Relaxed structures from a DFT study of the aqueous equilibrium [Cu(C3H4N2)(H2O)2]⁺ ⇌ [Cu(C3H4N2)(OH)] + H2O + H⁺; ligand, in any protonation state: imidazole

They can include metastable forms and fragments. Learned potentials proposed many of the starting structures.

A dissolved species (3 C, 1 Cu, 6 H, 2 N and 1 O atoms, charge +1, singlet), relaxed in B3LYP-D4 in a continuum of water:
13
pbc="F F F"
Cu -1.05 -0.352 -1.377
C 1.142 1.208 1.676
C 0.3 1.329 0.602
N 0.042 0.063 0.096
C 0.716 -0.802 0.852
N 1.387 -0.14 1.812
H 1.579 1.947 2.342
H -0.132 2.224 0.162
H 0.736 -1.883 0.732
O -2.194 -0.719 -2.876
H 1.978 -0.573 2.52
H -2.753 -1.513 -2.802
H -1.751 -0.789 -3.74

A dissolved species (3 C, 1 Cu, 8 H, 2 N and 2 O atoms, charge +1, singlet), relaxed in B3LYP-D4 in a continuum of water:
16
pbc="F F F"
Cu -0.367 -1.331 0.102
C 2.241 1.775 -0.546
C 1.938 0.438 -0.516
N 0.619 0.285 -0.122
C 0.135 1.509 0.081
N 1.09 2.427 -0.166
H 3.153 2.309 -0.799
H 2.571 -0.415 -0.748
H -0.875 1.757 0.398
O -0.908 -3.229 0.193
O -2.414 -0.727 1.023
H -2.629 0.205 0.858
H -0.501 -3.834 -0.449
H -1.866 -3.383 0.129
H 0.971 3.436 -0.083
H -3.159 -1.221 0.645

A dissolved species (3 C, 1 Cu, 10 H, 2 N and 3 O atoms, charge +1, singlet), relaxed in B3LYP-D4 in a continuum of water:
19
pbc="F F F"
Cu 0.836 -0.412 0.266
C -2.526 1.683 -0.921
C -1.197 1.59 -0.592
N -0.899 0.275 -0.275
C -2.029 -0.412 -0.411
N -3.029 0.408 -0.8
H -3.144 2.524 -1.225
H -0.442 2.372 -0.562
H -2.158 -1.479 -0.241
O 2.578 -0.715 -1.086
O 1.389 -2.235 1.333
O 2.186 0.752 1.633
H -3.992 0.124 -0.972
H 2.945 -1.608 -0.987
H 2.353 -0.647 -2.027
H 1.752 -2.027 2.209
H 0.64 -2.825 1.513
H 1.773 1.551 1.995
H 2.964 1.078 1.152

A dissolved species (3 C, 1 Cu, 6 H, 2 N and 1 O atoms, charge +1, singlet), relaxed in B3LYP-D4 in a continuum of water:
13
pbc="F F F"
Cu -1.208 -1.07 0.719
C 1.121 1.63 -1.244
C -0.093 1.072 -0.937
N 0.11 0.035 -0.039
C 1.421 -0.029 0.19
N 2.054 0.92 -0.522
H 1.397 2.453 -1.898
H -1.084 1.339 -1.294
H 1.926 -0.733 0.849
O -2.514 -2.236 1.512
H 3.06 1.08 -0.522
H -3.193 -2.588 0.911
H -2.998 -1.873 2.274

A dissolved species (3 C, 1 Cu, 10 H, 2 N and 3 O atoms, charge +1, singlet), relaxed in B3LYP-D4 in a continuum of water:
19
pbc="F F F"
Cu 0.696 0.788 0.306
C -1.685 -2.574 0.429
C -0.48 -1.932 0.294
N -0.67 -0.571 0.469
C -1.967 -0.397 0.706
N -2.607 -1.586 0.688
H -1.961 -3.623 0.366
H 0.501 -2.352 0.086
H -2.466 0.552 0.891
O 0.48 2.146 -1.585
O 1.912 2.238 1.127
O 2.538 -0.251 -0.694
H -3.604 -1.721 0.843
H -0.442 2.419 -1.712
H 0.682 1.615 -2.371
H 1.699 2.502 2.036
H 1.9 3.064 0.615
H 2.287 -0.723 -1.503
H 3.187 0.406 -0.989

A dissolved species (3 C, 1 Cu, 8 H, 2 N and 2 O atoms, charge +1, singlet), relaxed in B3LYP-D4 in a continuum of water:
16
pbc="F F F"
Cu -0.382 -1.327 0.105
C 2.248 1.759 -0.552
C 1.933 0.425 -0.523
N 0.614 0.283 -0.119
C 0.144 1.511 0.09
N 1.105 2.421 -0.163
H 3.162 2.285 -0.811
H 2.556 -0.433 -0.761
H -0.862 1.769 0.416
O -0.933 -3.222 0.188
O -2.419 -0.701 1.035
H -2.636 0.224 0.84
H -0.469 -3.84 -0.4
H -1.881 -3.38 0.038
H 0.995 3.431 -0.079
H -3.176 -1.206 0.697

A dissolved species with 12 outer waters (3 C, 1 Cu, 32 H, 2 N and 14 O atoms, charge +1, singlet), relaxed in B3LYP-D4 in a continuum of water:
52
pbc="F F F"
Cu 1.217 -0.8 -1.79
C 3.575 2.543 -2.039
C 3.411 1.181 -2.107
N 2.065 0.887 -1.967
C 1.435 2.052 -1.821
N 2.315 3.068 -1.865
H 4.461 3.169 -2.098
H 4.159 0.404 -2.244
H 0.368 2.186 -1.67
O 0.639 -2.636 -1.567
O -0.907 -0.067 -0.847
H -1.404 0.778 -0.731
H 0.955 -3.303 -2.236
H -0.347 -2.726 -1.472
H 2.056 4.057 -1.697
H -1.545 -0.807 -0.883
O -3.346 1.756 2.025
H -2.722 1.159 2.522
H -4.138 1.22 1.87
O 1.259 5.518 -0.938
H 0.574 5.941 -1.477
H 0.764 4.974 -0.268
O 0.071 3.873 0.884
H 0.763 3.205 1.102
H -0.652 3.361 0.456
O 0.432 -0.25 1.517
H -0.064 -0.185 0.661
H 0.778 -1.169 1.522
O -2.013 2.357 -0.241
H -2.59 2.824 -0.864
H -2.575 2.162 0.558
O 1.608 -4.378 -3.342
H 1.272 -5.283 -3.239
H 1.398 -4.14 -4.26
O -1.585 0.184 3.353
H -0.841 0.014 2.725
H -2.005 -0.698 3.485
O 2.006 1.979 1.555
H 1.513 1.121 1.526
H 2.691 1.898 0.874
O -2.725 -2.334 3.647
H -2.326 -2.84 2.898
H -3.675 -2.314 3.456
O -1.536 -3.671 1.544
H -0.56 -3.504 1.51
H -1.632 -4.633 1.613
O -1.979 -2.63 -0.952
H -2.677 -3.076 -1.456
H -1.954 -3.065 -0.063
O 1.073 -2.952 1.175
H 1.096 -2.95 0.191
H 1.845 -3.463 1.464

A dissolved species with 12 outer waters (3 C, 1 Cu, 34 H, 2 N and 15 O atoms, charge +1, singlet), relaxed in B3LYP-D4 in a continuum of water:
55
pbc="F F F"
Cu 0.078 -0.98 0.66
C -2.493 -2.647 3.42
C -1.27 -2.153 3.037
N -1.315 -1.825 1.693
C -2.541 -2.117 1.272
N -3.276 -2.617 2.288
H -2.864 -3.015 4.373
H -0.373 -2.011 3.634
H -2.921 -1.985 0.262
O -1.415 0.187 -0.941
O 0.408 1.145 1.823
O 1.78 -0.693 -0.327
H -4.247 -2.915 2.221
H -1.809 0.799 -0.282
H -0.871 0.736 -1.555
H 0.49 1.134 2.805
H 1.236 1.51 1.441
H 1.705 -0.835 -1.308
H 2.075 0.251 -0.194
O 1.447 -1.025 -2.974
H 2.22 -1.216 -3.527
H 0.789 -1.753 -3.147
O 5.152 0.908 0.805
H 5.485 1.106 1.694
H 4.88 -0.042 0.837
O 4.13 -1.66 0.785
H 4.578 -2.263 0.172
H 3.274 -1.44 0.349
O 0.095 0.985 4.552
H -0.884 0.976 4.415
H 0.272 1.791 5.06
O -2.599 0.851 3.907
H -2.707 -0.113 3.869
H -2.545 1.135 2.964
O -1.256 2.073 -5.02
H -2.18 2.27 -4.801
H -0.937 2.872 -5.469
O -2.669 -1.767 -2.301
H -2.288 -1 -1.799
H -3.24 -1.371 -2.977
O -0.414 -2.941 -3.282
H -0.57 -3.211 -4.199
H -1.269 -2.538 -2.978
O 0.219 1.426 -2.77
H -0.29 1.66 -3.581
H 0.689 0.583 -2.975
O 2.118 3.219 -1.981
H 1.397 2.624 -2.311
H 1.688 4.073 -1.818
O 2.595 1.782 0.291
H 2.52 2.376 -0.496
H 3.553 1.617 0.466
O -2.139 1.722 1.283
H -2.331 2.666 1.176
H -1.161 1.662 1.459

A dissolved species (3 C, 1 Cu, 5 H, 2 N and 1 O atoms, singlet), relaxed in B3LYP-D4 in a continuum of water:
12
pbc="F F F"
Cu -1.29 -1.654 -0.407
C 1.218 1.225 1.031
C 0.396 0.139 1.19
N -0.107 -0.228 -0.05
C 0.404 0.623 -0.938
N 1.206 1.509 -0.316
H 1.798 1.807 1.742
H 0.135 -0.399 2.098
H 0.217 0.624 -2.009
O -2.384 -3.1 -0.748
H 1.714 2.264 -0.774
H -3.306 -2.811 -0.818

A dissolved species (3 C, 1 Cu, 5 H, 2 N and 1 O atoms, singlet), relaxed in B3LYP-D4 in a continuum of water:
12
pbc="F F F"
Cu -0.552 -0.869 -1.872
C 0.252 1.325 1.474
C -0.326 1.157 0.241
N -0.008 -0.106 -0.234
C 0.747 -0.688 0.696
N 0.92 0.15 1.736
H 0.246 2.157 2.172
H -0.939 1.849 -0.329
H 1.172 -1.688 0.647
O -1.005 -1.635 -3.488
H 1.458 -0.06 2.576
H -1.964 -1.592 -3.619

A dissolved species (3 C, 1 Cu, 5 H, 2 N and 1 O atoms, singlet), relaxed in B3LYP-D4 in a continuum of water:
12
pbc="F F F"
Cu 1.068 1.083 0.079
C -1.935 -1.631 -0.085
C -1.485 -0.336 0.08
N -0.109 -0.358 -0.05
C 0.201 -1.66 -0.287
N -0.863 -2.464 -0.317
H -2.959 -2.004 -0.05
H -2.031 0.585 0.278
H 1.228 -1.997 -0.436
O 2.321 2.54 0.206
H 2.33 3.012 1.057
H 2.234 3.228 -0.476

A dissolved species (3 C, 1 Cu, 7 H, 2 N and 2 O atoms, singlet), relaxed in B3LYP-D4 in a continuum of water:
15
pbc="F F F"
Cu 0.66 0.384 -0.94
C -1.66 -1.792 1.601
C -0.887 -0.685 1.307
N -0.437 -0.824 0.009
C -0.96 -2.003 -0.415
N -1.703 -2.624 0.505
H -2.182 -2.031 2.529
H -0.629 0.179 1.918
H -0.781 -2.393 -1.419
O 1.768 1.338 -2.263
O 1.388 2.034 0.652
H 1.864 2.292 -2.1
H 1.195 2.935 0.349
H 1.499 1.257 -3.193
H 0.864 1.934 1.462

A dissolved species (3 C, 1 Cu, 5 H, 2 N and 1 O atoms, singlet), relaxed in B3LYP-D4 in a continuum of water:
12
pbc="F F F"
Cu -1.19 1.197 -1.309
C -0.076 -1.242 -0.118
C 0.851 -1.624 0.817
N 1.389 -0.456 1.308
C 0.802 0.586 0.687
N -0.096 0.142 -0.19
H -0.722 -1.86 -0.738
H 1.168 -2.601 1.169
H 1.045 1.626 0.89
O -2.203 2.224 -2.46
H 2.11 -0.381 2.024
H -3.078 2.388 -2.079

A dissolved species with 12 outer waters (3 C, 1 Cu, 29 H, 2 N and 13 O atoms, singlet), relaxed in B3LYP-D4 in a continuum of water:
48
pbc="F F F"
Cu -0.088 1.436 0.881
C 2.122 4.866 0.719
C 1.064 4.135 1.2
N 1.099 2.874 0.627
C 2.161 2.854 -0.182
N 2.796 4.038 -0.147
H 2.444 5.885 0.916
H 0.291 4.425 1.908
H 2.484 2.012 -0.79
O -1.175 -0.05 1.04
H 3.647 4.252 -0.704
H -2.09 0.124 1.326
O -3.637 -4.073 0.166
H -3.606 -3.763 1.097
H -2.693 -4.082 -0.108
O 1.342 -2.502 3.817
H 1.085 -1.889 4.521
H 0.59 -2.474 3.174
O -0.685 -2.457 1.974
H -1.561 -2.689 2.355
H -0.819 -1.513 1.642
O 0.302 0.454 -2.807
H 0.127 0.299 -3.747
H -0.328 -0.144 -2.322
O -3.373 -2.838 2.68
H -3.789 -3.059 3.527
H -3.696 -1.934 2.438
O -1.42 -1.074 -1.377
H -1.319 -0.661 -0.461
H -1.148 -2.006 -1.241
O -0.911 -3.687 -0.435
H -0.714 -3.318 0.466
H -0.221 -4.342 -0.617
O 5.012 4.283 -1.853
H 4.844 3.467 -2.39
H 5.872 4.136 -1.431
O 2.917 0.138 -2.143
H 1.96 0.21 -2.398
H 3.188 -0.748 -2.425
O -4.142 -1.517 -0.871
H -3.226 -1.304 -1.167
H -4.067 -2.453 -0.569
O 4.464 2.053 -3.343
H 3.882 1.368 -2.926
H 4.014 2.296 -4.167
O -4.02 -0.4 1.615
H -4.816 0.104 1.841
H -4.16 -0.731 0.688
